Relaxed structures: Sb2SeO6

In Sb2SeO6, every Se atom was replaced by S or Te. Each began in the structure of Sb2SeO6, and the atoms and the lattice relaxed within its symmetry.

Sb2SeO6 (Ccce), unstable to distortion according to a learned potential, relaxed in HSE06 (VASP):
{"group": "Ccce", "origin": 2, "cell": {"a": 5.576, "b": 15.019, "c": 5.608}, "sites": [["O", "8h", 0.25, 0, 0.0245], ["O", "16i", 0.1595, 0.1787, 0.9086], ["Sb", "8f", 0, 0.0773, 0.25], ["Se", "4b", 0, 0.25, 0.75]]}

Sb2SO6 (Ccce), unstable to distortion according to a learned potential, relaxed in PBEsol (VASP):
{"group": "Ccce", "origin": 2, "cell": {"a": 5.604, "b": 14.18, "c": 5.626}, "sites": [["O", "8h", 0.25, 0, 0.0201], ["O", "16i", 0.147, 0.1847, 0.8968], ["S", "4b", 0, 0.25, 0.75], ["Sb", "8f", 0, 0.0814, 0.25]]}

Sb2SO6 (Ccce), unstable to distortion according to a learned potential, relaxed in r2SCAN (VASP):
{"group": "Ccce", "origin": 2, "cell": {"a": 5.621, "b": 14.167, "c": 5.656}, "sites": [["O", "8h", 0.25, 0, 0.0262], ["O", "16i", 0.1455, 0.1851, 0.8951], ["S", "4b", 0, 0.25, 0.75], ["Sb", "8f", 0, 0.0812, 0.25]]}

Sb2TeO6 (Ccce), unstable to distortion according to a learned potential, relaxed in PBEsol (VASP):
{"group": "Ccce", "origin": 2, "cell": {"a": 5.481, "b": 15.983, "c": 5.507}, "sites": [["O", "8h", 0.25, 0, 0.0176], ["O", "16i", 0.1826, 0.1736, 0.9294], ["Sb", "8f", 0, 0.075, 0.25], ["Te", "4b", 0, 0.25, 0.75]]}

Sb2TeO6 (Ccce), unstable to distortion according to a learned potential, relaxed in r2SCAN (VASP):
{"group": "Ccce", "origin": 2, "cell": {"a": 5.511, "b": 15.97, "c": 5.541}, "sites": [["O", "8h", 0.25, 0, 0.0214], ["O", "16i", 0.179, 0.1742, 0.9263], ["Sb", "8f", 0, 0.0744, 0.25], ["Te", "4b", 0, 0.25, 0.75]]}

Sb2SO6 (Ccce), held on the lattice of Sb2SeO6, relaxed in HSE06 (VASP):
{"group": "Ccce", "origin": 2, "cell": {"a": 5.576, "b": 15.018, "c": 5.608}, "sites": [["O", "8h", 0.25, 0, 0.0298], ["O", "16i", 0.1456, 0.1882, 0.895], ["S", "4b", 0, 0.25, 0.75], ["Sb", "8f", 0, 0.0804, 0.25]]}

Sb2SO6 (Ccce), held on the lattice of Sb2SeO6, relaxed in PBEsol (VASP):
{"group": "Ccce", "origin": 2, "cell": {"a": 5.565, "b": 15.038, "c": 5.588}, "sites": [["O", "8h", 0.25, 0, 0.0192], ["O", "16i", 0.1478, 0.1873, 0.8975], ["S", "4b", 0, 0.25, 0.75], ["Sb", "8f", 0, 0.0807, 0.25]]}

Sb2SO6 (Ccce), held on the lattice of Sb2SeO6, relaxed in r2SCAN (VASP):
{"group": "Ccce", "origin": 2, "cell": {"a": 5.586, "b": 15.035, "c": 5.619}, "sites": [["O", "8h", 0.25, 0, 0.027], ["O", "16i", 0.1463, 0.1879, 0.8959], ["S", "4b", 0, 0.25, 0.75], ["Sb", "8f", 0, 0.0804, 0.25]]}
